Relaxed structures: In0.3125Ga0.6875As0.375Sb0.625/AlAs0.125Sb0.875 on InAs(001)

Each layer is strained to the substrate's lattice, and an alloy is one quasirandom cell.

A superlattice of the two layers (Al24As15Ga18In6Sb33), relaxed in r2SCAN:
96
Lattice="8.6069 0 0 0 8.6069 0 0 0 36.515" pbc="T T T"
Ga 4.212 0.137 0.681
Ga 4.185 4.161 0.657
Ga 0.1 0.037 0.802
Ga 0.117 4.263 0.806
Sb 6.421 0.046 2.186
As 2.193 0.124 2.153
As 2.208 4.171 2.183
Sb 6.396 4.259 2.19
In 2.264 6.468 3.579
Ga 2.183 2.126 3.661
Ga 6.309 6.472 3.656
Ga 6.433 2.136 3.79
As 0.023 2.147 5.039
As 4.291 2.06 5.139
Sb 8.503 6.446 5.096
As 4.384 6.548 5.18
Ga 4.337 0.004 6.615
In 4.337 4.298 6.62
In 8.575 0.109 6.713
In 8.566 4.18 6.72
Sb 2.271 8.553 8.265
Sb 6.335 0.044 8.401
Sb 2.18 4.369 8.36
Sb 6.413 4.259 8.502
Ga 2.175 6.484 9.9
In 2.267 2.134 9.994
Ga 6.434 6.479 9.964
Ga 6.312 2.127 10.069
Sb 8.53 2.133 11.538
Sb 0.037 6.478 11.486
Sb 4.272 6.457 11.522
As 4.36 2.15 11.588
Ga 4.244 0.107 12.996
Ga 4.253 4.196 13.007
Ga 0.077 0.005 13.079
Ga 0.063 4.299 13.053
As 2.186 0.116 14.414
As 2.176 4.182 14.402
Sb 6.435 0.004 14.532
Sb 6.441 4.3 14.569
In 2.242 6.449 15.825
Ga 2.166 2.149 15.899
Ga 6.466 2.125 16.106
Ga 6.339 6.482 16.076
As 0.071 2.123 17.383
As 4.256 2.136 17.377
As 4.313 6.476 17.489
Sb 8.58 6.471 17.494
Al 4.289 4.277 18.72
Al 4.205 0.035 18.808
Al 0.027 4.149 18.828
Al 0.132 0.142 18.919
As 2.207 0.057 20.341
Sb 6.433 0.065 20.316
Sb 6.423 4.236 20.32
Sb 2.196 4.27 20.351
Al 2.168 6.571 21.74
Al 6.457 6.459 21.797
Al 2.278 2.059 21.875
Al 6.326 2.143 21.969
Sb 0.023 6.474 23.339
Sb 0.02 2.137 23.36
As 4.28 2.132 23.405
Sb 4.296 6.469 23.351
Al 4.29 4.207 24.836
Al 0.003 0.001 24.933
Al 4.304 0.09 24.856
Al 0.018 4.305 24.909
Sb 2.173 0.011 26.466
Sb 6.438 0.014 26.46
Sb 2.173 4.291 26.465
Sb 6.44 4.291 26.46
Al 2.155 2.151 28.048
Al 2.168 6.455 28.027
Al 6.441 6.472 28.036
Al 6.457 2.136 28.058
Sb 0.01 2.13 29.625
Sb 4.298 2.13 29.628
Sb 0.01 6.478 29.615
Sb 4.295 6.48 29.62
Al 4.31 4.31 31.147
Al 8.599 4.297 31.162
Al 4.21 8.603 31.242
Al 0.097 0.01 31.251
As 2.163 0.018 32.694
Sb 6.448 0.002 32.742
Sb 2.161 4.297 32.697
Sb 6.443 4.296 32.745
Al 2.152 6.565 34.126
Al 2.232 2.055 34.185
Al 6.341 2.144 34.329
Al 6.459 6.456 34.31
Sb 0.031 2.14 35.731
As 4.238 2.129 35.68
Sb 0.071 6.465 35.803
Sb 4.236 6.469 35.773
